Relaxed structures from a DFT study of an O vacancy near the interface of amorphous SiO2 on amorphous InGaZnO4 (model 2)

They can include metastable forms and reference structures, such as a clean host or a free molecule. Learned potentials proposed many of the starting structures, and made any amorphous part.

A periodic cell (Ga40In40O299Si70Zn40), relaxed in HSE06:
489
Lattice="11 11 0 -11 11 0 0 0 26.7144" pbc="T T T"
In -2.668 5.676 0.049
In -2.651 16.672 0.048
In -0.009 9.039 0.077
O -7.474 9.066 0.121
O 3.524 9.059 0.118
O -4.051 12.39 0.128
O 6.944 12.39 0.128
In -0.003 20.039 0.069
Zn -1.991 12.14 0.204
Zn 9.005 12.139 0.208
O -3.783 3.885 0.529
O -3.773 14.881 0.521
Zn -0.302 3.504 0.622
Zn -0.291 14.499 0.62
O -4.279 6.865 0.737
O 6.737 6.858 0.735
O -4.187 9.43 0.922
O 6.82 9.425 0.9
Zn -5.128 11.091 0.939
Zn 5.869 11.08 0.929
O 9.749 10.549 0.982
O -1.254 10.553 0.989
Ga -8.456 10.533 1.108
Ga 2.541 10.533 1.1
Zn 2.676 7.572 1.222
Zn 2.681 18.576 1.225
O -1.215 18.855 1.342
O -1.216 7.862 1.357
O -1.514 2.388 1.746
Zn 2.329 2.586 1.731
O 3.986 6.275 1.714
O -1.507 13.389 1.746
Zn 2.334 13.583 1.731
O 3.984 17.275 1.718
O 1.464 9.18 1.807
O -6.77 11.022 1.806
O 4.228 11.019 1.799
O 1.467 20.179 1.812
O 0.97 4.079 2.03
O 0.977 15.077 2.03
O -1.952 5.33 2.056
O 1.634 11.865 2.149
O -1.945 16.325 2.058
O -9.365 11.867 2.153
Zn -0.273 6.534 2.331
In -2.486 9.24 2.276
In 8.516 9.235 2.263
Zn -0.271 17.538 2.33
Zn -0.443 0.756 2.428
Zn -0.444 11.756 2.431
In -3.101 3.432 2.596
In -5.252 6.67 2.601
In 5.751 6.665 2.593
In -3.098 14.429 2.593
O 1.509 6.841 2.941
O 1.509 17.841 2.945
O -7.491 14.361 2.973
O 3.511 14.359 2.976
In 2.874 5.284 3.211
In 2.872 16.282 3.212
O -4.395 13.033 3.4
O 6.601 13.034 3.398
O 7.478 7.649 3.451
O -3.524 7.652 3.46
Ga -6.441 10.283 3.491
Ga 4.554 10.283 3.487
O -2.07 10.828 3.543
O 8.929 10.823 3.531
O -4.237 5.084 3.649
Ga 1.635 8.599 3.636
O -4.235 16.081 3.647
Ga 1.641 19.599 3.639
O -7.465 8.778 3.739
O 3.528 8.78 3.736
In 0.094 3.637 3.847
Ga -2.498 5.99 3.804
O -4.644 10.209 3.786
O 6.351 10.207 3.773
In 0.092 14.639 3.844
Ga -2.497 16.987 3.803
Zn -6.197 13.422 4.025
Zn 4.802 13.421 4.03
O 0.157 1.656 4.225
O 0.161 12.66 4.227
Zn -9.089 11.835 4.264
Zn 1.909 11.832 4.259
O -1.845 4.059 4.377
O 4.453 6.286 4.425
O -0.914 6.697 4.406
Ga -3.638 11.68 4.43
Ga 7.364 11.674 4.414
O -1.845 15.058 4.38
O 4.451 17.285 4.429
O -0.914 17.697 4.406
O -7.142 11.645 4.516
O 3.852 11.645 4.514
O 0.918 10.021 4.617
O 0.922 21.021 4.617
O 1.552 4.67 5.092
Zn -4.115 8.697 5.128
Zn 6.882 8.694 5.116
Zn -0.909 11.126 5.149
Zn 10.086 11.116 5.144
O 1.55 15.669 5.094
Ga -5.257 16.163 5.333
Ga 5.741 16.164 5.334
Ga -7.279 7.74 5.469
Ga 3.716 7.739 5.464
O 1.785 7.8 5.547
O 1.79 18.8 5.55
O 8.614 12.349 5.645
O -6.435 14.687 5.587
O 4.562 14.686 5.593
O -2.381 12.353 5.657
O -5.97 9.034 5.987
O 5.027 9.033 5.976
Ga 2.777 3.651 6.149
In 0.254 6.366 6.114
O -4.364 6.738 6.145
O 6.637 6.738 6.143
O -2.693 9.582 6.12
O 8.314 9.574 6.093
In 0.254 17.369 6.113
Ga 2.774 14.651 6.153
O -4.834 11.985 6.274
O 6.157 11.982 6.269
O -8.648 12.845 6.282
O 2.353 12.844 6.301
In -1.989 3.252 6.388
O -3.953 4.237 6.41
In -1.988 14.256 6.396
O -3.952 15.237 6.415
Ga 1.097 9.509 6.467
In -6.691 11.092 6.535
In 4.301 11.089 6.534
Ga 1.101 20.51 6.466
O 0.004 0.003 6.917
O 0.005 11.005 6.922
O 3.949 6.71 7.045
O 3.953 17.714 7.049
O -1.451 5.324 7.086
O -1.452 16.328 7.092
Ga -3.263 5.804 7.325
O -8.302 9.91 7.28
O 2.694 9.904 7.279
Zn -3.144 11.398 7.298
Zn 7.846 11.4 7.283
Zn -4.834 13.707 7.3
Zn 6.156 13.707 7.288
Ga -3.264 16.809 7.327
Ga 0.886 1.523 7.41
O -0.138 3.04 7.375
Ga 0.881 12.525 7.425
O -0.142 14.043 7.39
O -0.126 19.353 7.443
Zn -5.445 7.762 7.509
Zn 5.548 7.764 7.499
O -0.125 8.355 7.454
Ga -1.948 8.851 7.589
Ga -1.95 19.851 7.57
O 2.824 4.145 7.906
O 2.815 15.152 7.908
O 8.048 13.295 8.134
O 1.05 6.115 8.173
O -2.947 13.291 8.15
O 1.045 17.119 8.176
O -2.78 7.402 8.341
O -2.78 18.41 8.341
Ga 2.957 5.979 8.379
Ga 2.951 16.987 8.378
Zn -0.083 4.553 8.598
O -6.592 11.645 8.613
O 4.389 11.642 8.61
Zn -0.095 15.56 8.607
O -2.624 10.128 8.801
O 8.37 10.137 8.77
Zn -7.673 13.535 8.894
Zn 3.314 13.536 8.89
O -5.585 14.094 9.034
O 5.4 14.088 9.021
O -3.827 5.279 9.07
O -5.574 8.763 9.074
O 5.416 8.772 9.058
O -9.361 12.495 9.091
O 1.62 12.508 9.113
O -3.819 16.28 9.07
Ga 0.646 7.84 9.237
In -7.449 9.726 9.186
In 3.535 9.724 9.188
Ga 0.646 18.843 9.229
O 2.553 7.756 9.553
O 2.553 18.763 9.554
Ga -2.405 2.722 9.814
O 4.161 5.779 9.829
Ga -2.312 6.213 9.824
Ga -2.405 13.726 9.832
O 4.154 16.787 9.823
Ga -2.309 17.213 9.827
Ga -5.344 15.682 9.943
Ga 5.638 15.678 9.922
Zn -1.178 10.592 10.045
Zn 9.825 10.609 10.004
O 0.484 20.596 10.044
O -1.517 4.415 10.131
O 0.489 9.593 10.068
O -1.045 1.539 10.182
O -0.698 7.106 10.24
O -1.06 12.527 10.212
O -1.517 15.418 10.157
O -0.691 18.104 10.242
In -3.968 9.008 10.31
In 7.029 9.004 10.284
In -5.707 12.387 10.427
In 5.272 12.374 10.418
Ga 0.683 2.017 10.543
Ga 0.665 13.013 10.572
O 1.046 3.807 10.917
O -7.298 13.659 10.871
O 3.692 13.664 10.866
O 1.008 14.8 10.98
O -7.525 10.565 11.074
O 3.458 10.582 11.069
O -3.635 13.205 11.142
O 7.355 13.172 11.107
Ga 3.668 7.088 11.152
O -3.149 7.171 11.178
Ga 3.67 18.087 11.154
O -3.152 18.176 11.166
O -4.893 10.682 11.3
O 6.08 10.662 11.298
O 8.71 9.785 11.495
O -2.285 9.765 11.552
Ga 2.743 3.91 11.707
In -9.449 10.123 11.743
Ga 2.728 14.899 11.716
O 5.922 15.767 11.747
In 1.547 10.13 11.771
O -5.032 15.776 11.766
Zn -0.425 4.694 11.921
O -5.739 7.878 11.905
O 5.26 7.884 11.885
Zn -0.447 15.709 11.989
O 0.911 1.111 12.115
O 0.888 12.121 12.158
In -1.367 19.006 12.223
O 3 5.681 12.267
In -1.36 7.969 12.255
O 2.674 8.27 12.281
O 2.977 16.678 12.262
O 2.667 19.265 12.286
In 7.616 11.418 12.438
In -3.369 11.441 12.455
Zn -4.034 14.441 12.747
Zn 6.911 14.403 12.68
O -0.241 6.331 12.84
In -4.33 6.438 12.766
In -6.64 9.647 12.774
In 4.372 9.656 12.754
In -4.339 17.474 12.774
O -0.283 17.367 12.875
Zn 1.442 7.07 13.206
Zn 1.432 18.053 13.18
O 0.299 9.065 13.333
O 0.279 20.098 13.291
O 2.618 3.429 13.48
O 6.192 12.833 13.492
O -4.788 12.861 13.517
O 2.614 14.416 13.488
O -0.663 3.458 13.618
O -2.924 4.728 13.554
O -2.941 15.789 13.698
O -2.853 7.575 13.831
O -8.575 10.495 13.801
O 2.44 10.482 13.806
O -0.626 14.616 13.816
O -2.913 18.726 13.764
In 0.96 2.122 13.894
O 8.925 11.619 13.904
O -2.02 11.727 13.883
In 0.918 13.161 13.927
O -5.41 10.493 14.167
O 5.575 10.477 14.186
In 3.476 5.103 14.29
In 3.475 16.088 14.281
O -5.705 6.194 14.424
O 5.287 6.234 14.44
Si 1.141 9.862 14.506
Si 1.119 20.866 14.482
Si -1.83 4.083 14.586
Si -5.379 11.994 14.76
Si 5.611 11.987 14.757
Si -1.837 15.204 14.784
O -10.848 11.063 15.025
O 0.164 11.064 15.025
O 2.191 6.534 15.086
O 2.158 17.497 15.065
Si 9.516 10.937 15.201
Si -1.475 10.969 15.165
O -6.828 12.544 15.237
O 4.164 12.553 15.227
O -2.032 9.477 15.327
Si -2.813 19.075 15.336
O -2.685 2.999 15.436
Si -2.836 8.095 15.359
O 9.024 9.434 15.462
O -2.649 14.009 15.539
O -6.967 8.22 15.565
O 1.642 2.436 15.742
Si -5.696 7.223 15.708
O 4.069 8.231 15.683
O 1.441 19.907 15.735
O -1.15 4.997 15.762
Si 5.329 7.216 15.76
O -4.397 8.135 15.813
O 1.474 8.935 15.779
O 1.638 13.453 15.767
O 6.655 8.091 15.885
Si 2.53 18.765 16.019
Si 2.549 7.78 16.076
O -4.396 12.119 16.055
O 6.591 12.14 16.052
Si -7.833 13.405 16.138
Si 3.169 13.408 16.144
O 3.859 3.984 16.169
O 3.858 14.989 16.173
O -2.047 18.027 16.262
O -2.13 7.221 16.498
O -1.821 11.732 16.538
O 9.171 11.765 16.535
Si -3.018 12.806 16.544
Si 7.977 12.842 16.503
Si -1.618 16.598 16.869
O -5.922 6.222 16.959
O 5.108 6.183 16.985
Si -1.609 5.822 17.081
Si 4.64 4.715 17.449
Si 4.636 15.748 17.436
O 2.547 7.488 17.648
O 2.6 18.491 17.588
O -7.817 12.938 17.671
O 3.195 12.916 17.67
O 5.906 14.894 17.847
O -2.796 15.979 17.82
O -2.778 5.065 17.899
O -5.117 14.828 17.876
O 7.953 13.425 18.008
O -0.472 16.99 17.99
O -3.071 13.344 18.062
O -0.456 6.149 18.166
O 0.777 11.733 18.411
O -10.229 11.753 18.389
Si -3.619 3.836 18.511
Si -3.626 14.784 18.51
O 3.626 4.82 18.671
O 3.632 15.83 18.667
Si -8.965 12.739 18.781
Si 2.044 12.726 18.779
Si 2.571 7.89 19.211
O 1.413 14.136 19.241
Si 2.535 18.878 19.152
O -1.119 20.747 19.188
O 1.412 3.147 19.266
O -1.108 9.741 19.261
O -8.052 9.411 19.422
O 2.993 9.423 19.46
Si 10.866 11.015 19.526
Si -0.204 17.455 19.535
Si -0.122 11.017 19.568
O 1.055 18.462 19.608
Si -0.148 6.519 19.718
O 1.123 7.504 19.782
O 3.632 7.019 20.04
O -8.094 12.032 19.952
O 2.915 12.044 19.965
O 3.568 18.025 20.035
O -3.673 3.891 20.116
O -3.638 14.877 20.114
Si 3.787 5.429 20.17
Si 3.754 16.44 20.169
O -1.365 18.362 20.249
O -1.07 1.089 20.313
O -1.057 12.104 20.342
O -1.308 7.4 20.445
O 0.086 16.098 20.396
O 0.13 5.114 20.494
Si -8.444 10.559 20.502
Si 2.575 10.574 20.529
Si -1.718 19.928 20.503
Si -1.696 8.965 20.604
O -10.041 10.48 20.609
O 0.979 10.486 20.642
Si 1.224 14.961 20.619
Si 1.259 3.957 20.657
O -5.754 16.224 20.747
O 5.206 16.242 20.773
O 7.698 8.996 20.899
O 2.648 4.706 21.044
O -3.286 9.032 20.959
O 2.603 15.717 21.024
Si -4.505 15.437 21.362
Si 6.468 15.456 21.368
Si 9.412 11.517 21.745
O 0.976 2.835 21.782
O 9.819 9.899 21.753
O -1.17 9.96 21.831
O 7.793 11.477 21.848
Si -1.595 11.57 21.782
O 0.943 13.858 21.764
O -7.793 10.416 21.944
O -3.214 11.519 21.879
O 3.219 10.447 21.972
O -3.669 5.485 22.227
Si -3.738 9.996 22.214
Si 7.268 9.953 22.171
O -5.115 14.232 22.243
O 5.882 14.239 22.247
O -3.643 16.461 22.227
O 5.677 9.839 22.279
O -5.327 9.864 22.298
O -0.944 1.428 22.906
O -0.966 12.501 22.935
Si -6.59 10.584 22.984
Si 4.441 10.578 22.994
Si 0.445 2.226 23.169
Si 0.452 13.257 23.171
O -6.15 12.092 23.33
O 4.904 12.078 23.347
O -1.401 4.993 23.393
O -2.197 7.4 23.367
O -1.377 15.95 23.396
O -2.151 18.36 23.359
Si -2.759 5.88 23.5
Si -2.731 16.847 23.497
Si -5.699 13.608 23.592
Si 5.314 13.607 23.598
O -3.144 9.725 23.708
O 7.868 9.674 23.661
O -9.617 12.211 24.031
O 1.374 12.212 24.016
O 0.408 3.448 24.205
O -7.045 14.35 24.166
O 3.954 14.329 24.163
O 0.483 14.473 24.217
O 0.933 5.968 24.289
O -7.078 9.896 24.348
O 0.935 16.998 24.288
Si -2.128 8.652 24.389
O 3.949 9.89 24.356
Si -2.112 19.625 24.368
Si -0.248 4.875 24.49
Si -0.221 15.88 24.495
O -4.555 13.771 24.739
O 6.454 13.79 24.745
O 3.202 7.348 24.785
O 3.218 18.35 24.79
O -0.689 20.143 24.846
O -3.486 5.62 24.887
O -0.693 9.148 24.856
O -3.462 16.598 24.883
Si 2.054 6.366 25.385
Si 4.01 8.639 25.361
Si -6.99 8.653 25.361
Si 2.063 17.374 25.384
O -5.413 8.302 25.472
O 5.582 8.266 25.471
Si 1.201 12.275 25.643
Si 1.205 1.276 25.656
Si 3.465 3.518 25.694
Si 3.46 14.513 25.688
O -2.833 8.157 25.791
O -2.832 19.141 25.767
O 2.781 4.963 25.896
O 2.781 15.962 25.884
O -0.804 4.889 26.033
O -0.781 15.892 26.036
O -0.213 1.829 26.194
O 2.369 2.382 26.239
O -0.218 12.831 26.178
O 2.365 13.378 26.235
O -9.459 10.823 26.267
O 1.539 10.824 26.259
Si -4.652 13.849 26.358
Si 6.343 13.852 26.363
Si 6.759 8.199 26.54
O 1.311 7.137 26.591
Si -4.248 8.213 26.554
O -6.248 14.153 26.649
O 4.745 14.15 26.648
O 1.322 18.143 26.592
